Relaxed structures: Sb3AsS3

Biaxial strain was applied to Sb3AsS3 in the (0001) plane. Positive strain is tensile. Indices refer to the conventional cell of the ordered crystal (R-3m). The atoms and the rest of the lattice relaxed, so that the only stress is the imposed one.

Sb3AsS3 (R-3m), -1.5% biaxial strain in the (0001) plane, relaxed in r2SCAN+D3(BJ) (VASP):
{"group": "R-3m", "cell": {"a": 3.859, "c": 80.716}, "sites": [["As", "6c", 0, 0, 0.3188], ["S", "6c", 0, 0, 0.109], ["S", "6c", 0, 0, 0.1842], ["S", "6c", 0, 0, 0.4021], ["Sb", "6c", 0, 0, 0.0328], ["Sb", "6c", 0, 0, 0.2465], ["Sb", "6c", 0, 0, 0.4648]]}

Sb3AsS3 (R-3m), -1.5% biaxial strain in the (0001) plane, relaxed in rev-vdW-DF2 (VASP):
{"group": "R-3m", "cell": {"a": 3.906, "c": 78.565}, "sites": [["As", "6c", 0, 0, 0.3192], ["S", "6c", 0, 0, 0.1081], ["S", "6c", 0, 0, 0.1837], ["S", "6c", 0, 0, 0.4], ["Sb", "6c", 0, 0, 0.0332], ["Sb", "6c", 0, 0, 0.2479], ["Sb", "6c", 0, 0, 0.4647]]}

Sb3AsS3 (R-3m), -0.75% biaxial strain in the (0001) plane, relaxed in r2SCAN+D3(BJ) (VASP):
{"group": "R-3m", "cell": {"a": 3.889, "c": 79.852}, "sites": [["As", "6c", 0, 0, 0.3188], ["S", "6c", 0, 0, 0.1088], ["S", "6c", 0, 0, 0.1843], ["S", "6c", 0, 0, 0.4019], ["Sb", "6c", 0, 0, 0.0328], ["Sb", "6c", 0, 0, 0.2467], ["Sb", "6c", 0, 0, 0.4647]]}

Sb3AsS3 (R-3m), -0.75% biaxial strain in the (0001) plane, relaxed in rev-vdW-DF2 (VASP):
{"group": "R-3m", "cell": {"a": 3.936, "c": 77.726}, "sites": [["As", "6c", 0, 0, 0.3191], ["S", "6c", 0, 0, 0.108], ["S", "6c", 0, 0, 0.1838], ["S", "6c", 0, 0, 0.3998], ["Sb", "6c", 0, 0, 0.0334], ["Sb", "6c", 0, 0, 0.248], ["Sb", "6c", 0, 0, 0.4646]]}

Sb3AsS3 (R-3m), +0.75% biaxial strain in the (0001) plane, relaxed in r2SCAN+D3(BJ) (VASP):
{"group": "R-3m", "cell": {"a": 3.948, "c": 78.097}, "sites": [["As", "6c", 0, 0, 0.3187], ["S", "6c", 0, 0, 0.1084], ["S", "6c", 0, 0, 0.1845], ["S", "6c", 0, 0, 0.4013], ["Sb", "6c", 0, 0, 0.033], ["Sb", "6c", 0, 0, 0.2472], ["Sb", "6c", 0, 0, 0.4645]]}

Sb3AsS3 (R-3m), +0.75% biaxial strain in the (0001) plane, relaxed in rev-vdW-DF2 (VASP):
{"group": "R-3m", "cell": {"a": 3.995, "c": 76.127}, "sites": [["As", "6c", 0, 0, 0.319], ["S", "6c", 0, 0, 0.1077], ["S", "6c", 0, 0, 0.1839], ["S", "6c", 0, 0, 0.3994], ["Sb", "6c", 0, 0, 0.0336], ["Sb", "6c", 0, 0, 0.2483], ["Sb", "6c", 0, 0, 0.4646]]}

Sb3AsS3 (R-3m), +1.5% biaxial strain in the (0001) plane, relaxed in r2SCAN+D3(BJ) (VASP):
{"group": "R-3m", "cell": {"a": 3.977, "c": 77.238}, "sites": [["As", "6c", 0, 0, 0.3186], ["S", "6c", 0, 0, 0.1082], ["S", "6c", 0, 0, 0.1846], ["S", "6c", 0, 0, 0.401], ["Sb", "6c", 0, 0, 0.0332], ["Sb", "6c", 0, 0, 0.2475], ["Sb", "6c", 0, 0, 0.4645]]}

Sb3AsS3 (R-3m), +1.5% biaxial strain in the (0001) plane, relaxed in rev-vdW-DF2 (VASP):
{"group": "R-3m", "cell": {"a": 4.025, "c": 75.381}, "sites": [["As", "6c", 0, 0, 0.3189], ["S", "6c", 0, 0, 0.1076], ["S", "6c", 0, 0, 0.1839], ["S", "6c", 0, 0, 0.3993], ["Sb", "6c", 0, 0, 0.0337], ["Sb", "6c", 0, 0, 0.2484], ["Sb", "6c", 0, 0, 0.4646]]}

Sb3AsS3 (R-3m), +1.5% biaxial strain in the (0001) plane, other dimensions held, relaxed in r2SCAN+D3(BJ) (VASP):
{"group": "R-3m", "cell": {"a": 3.977, "c": 78.959}, "sites": [["As", "6c", 0, 0, 0.3186], ["S", "6c", 0, 0, 0.1084], ["S", "6c", 0, 0, 0.185], ["S", "6c", 0, 0, 0.4019], ["Sb", "6c", 0, 0, 0.0329], ["Sb", "6c", 0, 0, 0.2469], ["Sb", "6c", 0, 0, 0.4643]]}

Sb3AsS3 (R-3m), +1.5% biaxial strain in the (0001) plane, other dimensions held, relaxed in rev-vdW-DF2 (VASP):
{"group": "R-3m", "cell": {"a": 4.025, "c": 76.916}, "sites": [["As", "6c", 0, 0, 0.3188], ["S", "6c", 0, 0, 0.1074], ["S", "6c", 0, 0, 0.1847], ["S", "6c", 0, 0, 0.3997], ["Sb", "6c", 0, 0, 0.0335], ["Sb", "6c", 0, 0, 0.2484], ["Sb", "6c", 0, 0, 0.4641]]}
